Relaxed structures: Ca3Zn

Films of Ca3Zn with (010) faces were cut to different thicknesses. Each has the bulk's composition, and bare surfaces. The in-plane lattice was held at the bulk's, and all atoms relaxed.

Ca3Zn (Pnma), relaxed in r2SCAN+rVV10:
{"group": "Pnma", "cell": {"a": 7.876, "b": 10.079, "c": 6.841}, "sites": [["Ca", "4c", 0.0319, 0.25, 0.1358], ["Ca", "8d", 0.1777, 0.0621, 0.6603], ["Zn", "4c", 0.1193, 0.75, 0.4473]]}

The (010) surface of Ca3Zn (Pnma), 5.0 Å film, relaxed in r2SCAN:
8
Lattice="6.8766 0 0 0 7.9058 0 0 0 16.748" pbc="T T F"
Ca 1.132 2.582 6.616
Ca 2.306 6.535 6.616
Zn 2.934 0.937 8.374
Ca 4.502 3.635 8.374
Zn 0.504 4.89 8.374
Ca 5.813 7.587 8.374
Ca 1.132 2.582 10.132
Ca 2.306 6.535 10.132

The (010) surface of Ca3Zn (Pnma), 5.0 Å film, relaxed in PBEsol:
8
Lattice="6.7562 0 0 0 7.8562 0 0 0 16.748" pbc="T T F"
Ca 1.081 2.563 6.628
Ca 2.298 6.491 6.628
Zn 2.847 0.931 8.374
Ca 4.393 3.619 8.374
Zn 0.531 4.859 8.374
Ca 5.742 7.547 8.374
Ca 1.081 2.563 10.12
Ca 2.298 6.491 10.12

The (010) surface of Ca3Zn (Pnma), 5.0 Å film, relaxed in r2SCAN+rVV10:
8
Lattice="6.8414 0 0 0 7.8778 0 0 0 16.748" pbc="T T F"
Ca 1.115 2.572 6.603
Ca 2.305 6.511 6.603
Zn 2.905 0.932 8.374
Ca 4.471 3.626 8.374
Zn 0.515 4.871 8.374
Ca 5.792 7.565 8.374
Ca 1.115 2.572 10.145
Ca 2.305 6.511 10.145

The (010) surface of Ca3Zn (Pnma), 9.9 Å film, relaxed in r2SCAN:
16
Lattice="6.8766 0 0 0 7.9058 0 0 0 21.7076" pbc="T T F"
Ca 1.161 2.64 6.606
Ca 2.277 6.593 6.606
Ca 4.473 3.684 8.201
Ca 5.842 7.637 8.201
Zn 3 0.975 8.452
Zn 0.438 4.928 8.452
Ca 1.06 2.517 10.283
Ca 2.379 6.47 10.283
Ca 4.498 1.436 11.424
Ca 5.817 5.389 11.424
Zn 6.438 2.978 13.255
Zn 3.877 6.931 13.255
Ca 1.035 0.269 13.506
Ca 2.404 4.222 13.506
Ca 4.599 1.313 15.101
Ca 5.715 5.266 15.101

The (010) surface of Ca3Zn (Pnma), 9.9 Å film, relaxed in PBEsol:
16
Lattice="6.7562 0 0 0 7.8562 0 0 0 21.7076" pbc="T T F"
Ca 1.12 2.61 6.669
Ca 2.258 6.538 6.669
Ca 4.37 3.664 8.273
Ca 5.764 7.592 8.273
Zn 2.93 0.96 8.496
Zn 0.448 4.888 8.496
Ca 1.03 2.5 10.297
Ca 2.348 6.428 10.297
Ca 4.409 1.428 11.411
Ca 5.726 5.356 11.411
Zn 6.308 2.968 13.211
Zn 3.826 6.896 13.211
Ca 0.992 0.264 13.434
Ca 2.386 4.192 13.434
Ca 4.498 1.318 15.038
Ca 5.636 5.246 15.038

The (010) surface of Ca3Zn (Pnma), 9.9 Å film, relaxed in r2SCAN+rVV10:
16
Lattice="6.8414 0 0 0 7.8778 0 0 0 21.7076" pbc="T T F"
Ca 1.147 2.626 6.601
Ca 2.274 6.565 6.601
Ca 4.441 3.674 8.214
Ca 5.821 7.613 8.214
Zn 2.976 0.966 8.456
Zn 0.445 4.905 8.456
Ca 1.053 2.506 10.286
Ca 2.367 6.445 10.286
Ca 4.474 1.433 11.421
Ca 5.788 5.372 11.421
Zn 6.396 2.973 13.252
Zn 3.866 6.912 13.252
Ca 1.02 0.265 13.493
Ca 2.401 4.204 13.493
Ca 4.567 1.313 15.107
Ca 5.695 5.251 15.107

The (010) surface of Ca3Zn (Pnma), 14.9 Å film, relaxed in r2SCAN:
24
Lattice="6.8766 0 0 0 7.9058 0 0 0 26.6672" pbc="T T F"
Ca 1.162 2.618 6.518
Ca 2.276 6.571 6.518
Ca 4.463 3.673 8.179
Ca 5.851 7.625 8.179
Zn 3.001 0.955 8.364
Zn 0.437 4.908 8.364
Ca 1.076 2.519 10.189
Ca 2.363 6.472 10.189
Ca 4.533 1.395 11.418
Ca 5.782 5.348 11.418
Ca 0.945 0.24 13.334
Zn 6.507 2.989 13.334
Ca 2.493 4.193 13.334
Zn 3.808 6.942 13.334
Ca 4.533 1.395 15.25
Ca 5.782 5.348 15.25
Ca 1.076 2.519 16.479
Ca 2.363 6.472 16.479
Zn 3.001 0.955 18.304
Zn 0.437 4.908 18.304
Ca 4.463 3.673 18.489
Ca 5.851 7.625 18.489
Ca 1.162 2.618 20.149
Ca 2.276 6.571 20.149

The (010) surface of Ca3Zn (Pnma), 14.9 Å film, relaxed in PBEsol:
24
Lattice="6.7562 0 0 0 7.8562 0 0 0 26.6672" pbc="T T F"
Ca 1.121 2.595 6.655
Ca 2.257 6.523 6.655
Ca 4.362 3.656 8.309
Ca 5.772 7.584 8.309
Zn 2.934 0.947 8.48
Zn 0.444 4.875 8.48
Ca 1.039 2.5 10.273
Ca 2.339 6.428 10.273
Ca 4.437 1.391 11.452
Ca 5.697 5.32 11.452
Ca 0.904 0.234 13.334
Zn 6.385 2.975 13.334
Ca 2.474 4.162 13.334
Zn 3.749 6.903 13.334
Ca 4.437 1.391 15.215
Ca 5.697 5.32 15.215
Ca 1.039 2.5 16.395
Ca 2.339 6.428 16.395
Zn 2.934 0.947 18.187
Zn 0.444 4.875 18.187
Ca 4.362 3.656 18.358
Ca 5.772 7.584 18.358
Ca 1.121 2.595 20.013
Ca 2.257 6.523 20.013

The (010) surface of Ca3Zn (Pnma), 14.9 Å film, relaxed in r2SCAN+rVV10:
24
Lattice="6.8414 0 0 0 7.8778 0 0 0 26.6672" pbc="T T F"
Ca 1.146 2.606 6.527
Ca 2.275 6.545 6.527
Ca 4.432 3.663 8.2
Ca 5.83 7.602 8.2
Zn 2.978 0.948 8.381
Zn 0.443 4.887 8.381
Ca 1.069 2.508 10.205
Ca 2.352 6.447 10.205
Ca 4.508 1.394 11.421
Ca 5.754 5.333 11.421
Ca 0.931 0.237 13.334
Zn 6.471 2.985 13.334
Ca 2.489 4.176 13.334
Zn 3.791 6.924 13.334
Ca 4.508 1.394 15.246
Ca 5.754 5.333 15.246
Ca 1.069 2.508 16.462
Ca 2.352 6.447 16.462
Zn 2.978 0.948 18.286
Zn 0.443 4.887 18.286
Ca 4.432 3.663 18.467
Ca 5.83 7.602 18.467
Ca 1.146 2.606 20.14
Ca 2.275 6.545 20.14
